Relaxed structures from a DFT study of SiBrI2 adsorbed on Si-terminated tetragonal MoSi2(112)

They can include metastable forms and reference structures, such as a clean host or a free molecule. Learned potentials proposed many of the starting structures, and made any amorphous part.

A slab (BrI2Mo24Si61), relaxed in rev-vdW-DF2 with the first 48 atoms held:
88
Lattice="12.8556 0 0 -3.222 9.6417 0 0 0 25" pbc="T T F"
Si 3.178 3.18 6
Si 9.606 3.18 6
Si -0.039 6.394 6
Si 6.389 6.394 6
Si 3.172 9.608 6
Si 9.6 9.608 6
Si 5.609 2.397 6.673
Si 12.036 2.397 6.673
Si 2.392 5.611 6.673
Si 8.82 5.611 6.673
Si -0.825 8.825 6.673
Si 5.603 8.825 6.673
Mo 1.581 1.583 7.321
Mo 8.009 1.583 7.321
Mo 4.793 4.797 7.321
Mo 11.22 4.797 7.321
Mo 1.576 8.011 7.321
Mo 8.004 8.011 7.321
Si 3.982 0.769 7.968
Si 10.41 0.769 7.968
Si 0.765 3.983 7.968
Si 7.193 3.983 7.968
Si 3.977 7.197 7.968
Si 10.404 7.197 7.968
Si 3.196 3.199 8.641
Si 9.624 3.199 8.641
Si -0.02 6.413 8.641
Si 6.407 6.413 8.641
Si 3.191 9.627 8.641
Si 9.619 9.627 8.641
Mo 5.597 2.385 9.289
Mo 12.024 2.385 9.289
Mo 2.38 5.599 9.289
Mo 8.808 5.599 9.289
Mo -0.836 8.813 9.289
Mo 5.591 8.813 9.289
Si 1.57 1.571 9.937
Si 7.997 1.571 9.937
Si 4.781 4.785 9.937
Si 11.209 4.785 9.937
Si 1.564 7.999 9.937
Si 7.992 7.999 9.937
Si 4 0.787 10.609
Si 10.428 0.787 10.609
Si 0.784 4.001 10.609
Si 7.212 4.001 10.609
Si 3.995 7.215 10.609
Si 10.423 7.215 10.609
Mo 3.188 3.189 11.264
Mo 9.619 3.191 11.267
Mo -0.018 6.4 11.258
Mo 6.4 6.403 11.264
Mo 3.184 9.617 11.263
Mo 9.608 9.623 11.262
Si 5.604 2.403 11.847
Si 12.033 2.404 11.847
Si 2.388 5.618 11.848
Si 8.823 5.615 11.849
Si -0.82 8.831 11.844
Si 5.603 8.831 11.845
Si 1.589 1.566 12.724
Si 8.021 1.567 12.726
Si 4.801 4.783 12.731
Si 11.225 4.796 12.744
Si 1.585 7.996 12.73
Si 8.021 7.992 12.74
Mo -2.41 7.228 13.134
Mo 4.022 0.805 13.175
Mo 10.451 0.809 13.174
Mo 0.802 4.017 13.168
Mo 7.228 4.015 13.159
Mo 4.021 7.233 13.172
Si 3.216 3.145 13.863
Si 9.624 3.159 13.861
Si 6.447 6.346 13.863
Si -0.012 6.357 13.871
Si 3.212 9.57 13.863
Si 9.638 9.55 13.874
Si -0.6 2.285 14.316
Si 5.844 2.294 14.313
Si 2.6 5.513 14.318
Si -0.654 8.727 14.306
Si 5.838 8.711 14.313
Si 9.036 5.505 14.402
Si 9.094 5.665 16.744
I -1.383 5.465 17.445
I 8.225 7.904 17.399
Br 7.915 4.086 17.821

A slab (BrI2Mo24Si61), relaxed in rev-vdW-DF2 with the first 48 atoms held:
88
Lattice="12.8556 0 0 -3.222 9.6417 0 0 0 25" pbc="T T F"
Si 3.178 3.18 6
Si 9.606 3.18 6
Si -0.039 6.394 6
Si 6.389 6.394 6
Si 3.172 9.608 6
Si 9.6 9.608 6
Si 5.609 2.397 6.673
Si 12.036 2.397 6.673
Si 2.392 5.611 6.673
Si 8.82 5.611 6.673
Si -0.825 8.825 6.673
Si 5.603 8.825 6.673
Mo 1.581 1.583 7.321
Mo 8.009 1.583 7.321
Mo 4.793 4.797 7.321
Mo 11.22 4.797 7.321
Mo 1.576 8.011 7.321
Mo 8.004 8.011 7.321
Si 3.982 0.769 7.968
Si 10.41 0.769 7.968
Si 0.765 3.983 7.968
Si 7.193 3.983 7.968
Si 3.977 7.197 7.968
Si 10.404 7.197 7.968
Si 3.196 3.199 8.641
Si 9.624 3.199 8.641
Si -0.02 6.413 8.641
Si 6.407 6.413 8.641
Si 3.191 9.627 8.641
Si 9.619 9.627 8.641
Mo 5.597 2.385 9.289
Mo 12.024 2.385 9.289
Mo 2.38 5.599 9.289
Mo 8.808 5.599 9.289
Mo -0.836 8.813 9.289
Mo 5.591 8.813 9.289
Si 1.57 1.571 9.937
Si 7.997 1.571 9.937
Si 4.781 4.785 9.937
Si 11.209 4.785 9.937
Si 1.564 7.999 9.937
Si 7.992 7.999 9.937
Si 4 0.787 10.609
Si 10.428 0.787 10.609
Si 0.784 4.001 10.609
Si 7.212 4.001 10.609
Si 3.995 7.215 10.609
Si 10.423 7.215 10.609
Mo 3.186 3.195 11.262
Mo 9.618 3.189 11.264
Mo -0.025 6.405 11.266
Mo 6.398 6.403 11.264
Mo 3.193 9.614 11.258
Mo 9.61 9.617 11.262
Si 5.613 2.404 11.843
Si 12.036 2.402 11.846
Si 2.388 5.618 11.847
Si 8.815 5.617 11.845
Si -0.821 8.83 11.849
Si 5.599 8.832 11.848
Si 1.598 1.562 12.739
Si 8.02 1.568 12.731
Si 4.801 4.779 12.724
Si 11.233 4.781 12.725
Si 1.58 8.009 12.742
Si 8.014 7.997 12.728
Mo 4.023 0.8 13.136
Mo 10.455 0.806 13.172
Mo 0.807 4.022 13.174
Mo 7.233 4.019 13.175
Mo -2.415 7.23 13.157
Mo 4.013 7.231 13.17
Si 3.216 3.122 13.873
Si 9.647 3.14 13.865
Si -0.022 6.365 13.863
Si 6.428 6.356 13.864
Si 3.201 9.57 13.867
Si 9.66 9.557 13.863
Si -0.575 2.276 14.314
Si 5.785 2.296 14.305
Si 2.616 5.495 14.316
Si 9.065 5.504 14.31
Si 5.822 8.72 14.316
Si -0.592 8.703 14.401
Si -0.529 8.797 16.747
Br 1.629 8.889 17.395
I 1.567 1.251 17.482
I -1.555 6.829 17.85

A slab (BrI2Mo24Si61), relaxed in rev-vdW-DF2 with the first 48 atoms held:
88
Lattice="12.8556 0 0 -3.222 9.6417 0 0 0 25" pbc="T T F"
Si 3.178 3.18 6
Si 9.606 3.18 6
Si -0.039 6.394 6
Si 6.389 6.394 6
Si 3.172 9.608 6
Si 9.6 9.608 6
Si 5.609 2.397 6.673
Si 12.036 2.397 6.673
Si 2.392 5.611 6.673
Si 8.82 5.611 6.673
Si -0.825 8.825 6.673
Si 5.603 8.825 6.673
Mo 1.581 1.583 7.321
Mo 8.009 1.583 7.321
Mo 4.793 4.797 7.321
Mo 11.22 4.797 7.321
Mo 1.576 8.011 7.321
Mo 8.004 8.011 7.321
Si 3.982 0.769 7.968
Si 10.41 0.769 7.968
Si 0.765 3.983 7.968
Si 7.193 3.983 7.968
Si 3.977 7.197 7.968
Si 10.404 7.197 7.968
Si 3.196 3.199 8.641
Si 9.624 3.199 8.641
Si -0.02 6.413 8.641
Si 6.407 6.413 8.641
Si 3.191 9.627 8.641
Si 9.619 9.627 8.641
Mo 5.597 2.385 9.289
Mo 12.024 2.385 9.289
Mo 2.38 5.599 9.289
Mo 8.808 5.599 9.289
Mo -0.836 8.813 9.289
Mo 5.591 8.813 9.289
Si 1.57 1.571 9.937
Si 7.997 1.571 9.937
Si 4.781 4.785 9.937
Si 11.209 4.785 9.937
Si 1.564 7.999 9.937
Si 7.992 7.999 9.937
Si 4 0.787 10.609
Si 10.428 0.787 10.609
Si 0.784 4.001 10.609
Si 7.212 4.001 10.609
Si 3.995 7.215 10.609
Si 10.423 7.215 10.609
Mo 3.19 3.189 11.263
Mo 9.614 3.195 11.262
Mo -0.029 6.403 11.263
Mo 6.402 6.405 11.266
Mo 3.183 9.617 11.263
Mo 9.621 9.614 11.257
Si 5.608 2.403 11.846
Si 12.041 2.403 11.844
Si 2.387 5.617 11.847
Si 8.816 5.618 11.847
Si -0.828 8.832 11.848
Si 5.607 8.829 11.849
Si 1.591 1.568 12.73
Si 8.026 1.564 12.738
Si 4.804 4.781 12.726
Si 11.228 4.779 12.724
Si 1.585 7.997 12.731
Si 8.008 8.01 12.743
Mo 10.451 0.8 13.134
Mo 4.026 0.805 13.172
Mo 0.805 4.019 13.175
Mo 7.235 4.023 13.174
Mo -2.415 7.231 13.168
Mo 4.012 7.229 13.159
Si 3.217 3.14 13.863
Si 9.643 3.122 13.873
Si 0 6.358 13.863
Si 6.408 6.372 13.862
Si 3.23 9.559 13.863
Si 9.627 9.57 13.871
Si -0.647 2.298 14.305
Si 5.848 2.28 14.313
Si 2.632 5.505 14.313
Si 9.041 5.498 14.315
Si -0.614 8.725 14.318
Si 5.824 8.717 14.403
Si 5.877 8.865 16.745
I 8.178 1.436 17.418
I 8.258 8.715 17.448
Br 4.736 7.248 17.806

A slab (BrI2Mo24Si61), relaxed in rev-vdW-DF2 with the first 48 atoms held:
88
Lattice="12.8556 0 0 -3.222 9.6417 0 0 0 25" pbc="T T F"
Si 3.178 3.18 6
Si 9.606 3.18 6
Si -0.039 6.394 6
Si 6.389 6.394 6
Si 3.172 9.608 6
Si 9.6 9.608 6
Si 5.609 2.397 6.673
Si 12.036 2.397 6.673
Si 2.392 5.611 6.673
Si 8.82 5.611 6.673
Si -0.825 8.825 6.673
Si 5.603 8.825 6.673
Mo 1.581 1.583 7.321
Mo 8.009 1.583 7.321
Mo 4.793 4.797 7.321
Mo 11.22 4.797 7.321
Mo 1.576 8.011 7.321
Mo 8.004 8.011 7.321
Si 3.982 0.769 7.968
Si 10.41 0.769 7.968
Si 0.765 3.983 7.968
Si 7.193 3.983 7.968
Si 3.977 7.197 7.968
Si 10.404 7.197 7.968
Si 3.196 3.199 8.641
Si 9.624 3.199 8.641
Si -0.02 6.413 8.641
Si 6.407 6.413 8.641
Si 3.191 9.627 8.641
Si 9.619 9.627 8.641
Mo 5.597 2.385 9.289
Mo 12.024 2.385 9.289
Mo 2.38 5.599 9.289
Mo 8.808 5.599 9.289
Mo -0.836 8.813 9.289
Mo 5.591 8.813 9.289
Si 1.57 1.571 9.937
Si 7.997 1.571 9.937
Si 4.781 4.785 9.937
Si 11.209 4.785 9.937
Si 1.564 7.999 9.937
Si 7.992 7.999 9.937
Si 4 0.787 10.609
Si 10.428 0.787 10.609
Si 0.784 4.001 10.609
Si 7.212 4.001 10.609
Si 3.995 7.215 10.609
Si 10.423 7.215 10.609
Mo 3.189 3.19 11.265
Mo 9.626 3.187 11.258
Mo -0.027 6.403 11.264
Mo 6.397 6.409 11.261
Mo 3.186 9.618 11.265
Mo 9.61 9.617 11.264
Si 5.613 2.401 11.85
Si 12.033 2.404 11.848
Si 2.392 5.617 11.847
Si 8.824 5.617 11.843
Si -0.83 8.832 11.845
Si 5.599 8.832 11.847
Si 1.59 1.57 12.732
Si 8.013 1.581 12.742
Si 4.81 4.777 12.737
Si 11.23 4.782 12.729
Si 1.588 7.996 12.725
Si 8.012 7.994 12.726
Mo 7.234 4.014 13.136
Mo 4.018 0.802 13.156
Mo 10.446 0.803 13.168
Mo 0.809 4.019 13.171
Mo -2.411 7.233 13.175
Mo 4.018 7.237 13.176
Si 3.235 3.131 13.866
Si 9.631 3.141 13.872
Si 6.428 6.339 13.869
Si 0.001 6.354 13.864
Si 3.189 9.584 13.862
Si 9.639 9.574 13.864
Si -0.615 2.301 14.319
Si 2.624 5.498 14.315
Si 8.996 5.509 14.304
Si -0.583 8.72 14.309
Si 5.823 8.714 14.315
Si 5.833 2.283 14.405
Si 5.917 2.35 16.75
I 8.315 2.342 17.416
Br 4.979 4.268 17.473
I 4.805 0.426 17.846

A slab (BrI2Mo24Si61), relaxed in rev-vdW-DF2 with the first 48 atoms held:
88
Lattice="12.8556 0 0 -3.222 9.6417 0 0 0 25" pbc="T T F"
Si 3.178 3.18 6
Si 9.606 3.18 6
Si -0.039 6.394 6
Si 6.389 6.394 6
Si 3.172 9.608 6
Si 9.6 9.608 6
Si 5.609 2.397 6.673
Si 12.036 2.397 6.673
Si 2.392 5.611 6.673
Si 8.82 5.611 6.673
Si -0.825 8.825 6.673
Si 5.603 8.825 6.673
Mo 1.581 1.583 7.321
Mo 8.009 1.583 7.321
Mo 4.793 4.797 7.321
Mo 11.22 4.797 7.321
Mo 1.576 8.011 7.321
Mo 8.004 8.011 7.321
Si 3.982 0.769 7.968
Si 10.41 0.769 7.968
Si 0.765 3.983 7.968
Si 7.193 3.983 7.968
Si 3.977 7.197 7.968
Si 10.404 7.197 7.968
Si 3.196 3.199 8.641
Si 9.624 3.199 8.641
Si -0.02 6.413 8.641
Si 6.407 6.413 8.641
Si 3.191 9.627 8.641
Si 9.619 9.627 8.641
Mo 5.597 2.385 9.289
Mo 12.024 2.385 9.289
Mo 2.38 5.599 9.289
Mo 8.808 5.599 9.289
Mo -0.836 8.813 9.289
Mo 5.591 8.813 9.289
Si 1.57 1.571 9.937
Si 7.997 1.571 9.937
Si 4.781 4.785 9.937
Si 11.209 4.785 9.937
Si 1.564 7.999 9.937
Si 7.992 7.999 9.937
Si 4 0.787 10.609
Si 10.428 0.787 10.609
Si 0.784 4.001 10.609
Si 7.212 4.001 10.609
Si 3.995 7.215 10.609
Si 10.423 7.215 10.609
Mo 3.192 3.188 11.265
Mo 9.615 3.187 11.261
Mo -0.029 6.402 11.276
Mo 6.4 6.4 11.263
Mo 3.184 9.618 11.263
Mo 9.609 9.617 11.264
Si 5.611 2.406 11.838
Si 12.03 2.405 11.842
Si 2.388 5.615 11.833
Si 8.817 5.617 11.841
Si -0.828 8.828 11.831
Si 5.602 8.834 11.842
Si 1.594 1.567 12.718
Si 8.018 1.567 12.736
Si 4.805 4.786 12.731
Si 11.23 4.774 12.713
Si 1.594 8.004 12.727
Si 8.011 7.993 12.726
Mo 4.022 0.807 13.164
Mo 10.456 0.807 13.18
Mo 0.811 4.007 13.157
Mo 7.233 4.023 13.178
Mo -2.413 7.235 13.165
Mo 4.015 7.231 13.163
Si 9.652 3.141 13.858
Si 3.206 3.151 13.864
Si 6.425 6.357 13.864
Si 3.204 9.562 13.87
Si 9.649 9.561 13.858
Si -0.035 6.331 13.956
Si -0.556 2.276 14.31
Si 5.801 2.298 14.298
Si 2.581 5.519 14.332
Si 9.058 5.503 14.308
Si -0.611 8.738 14.319
Si 5.806 8.72 14.303
Si -0.377 5.973 16.297
I 2.038 5.451 17.186
I -0.851 8.365 17.228
Br 11.105 4.539 17.415
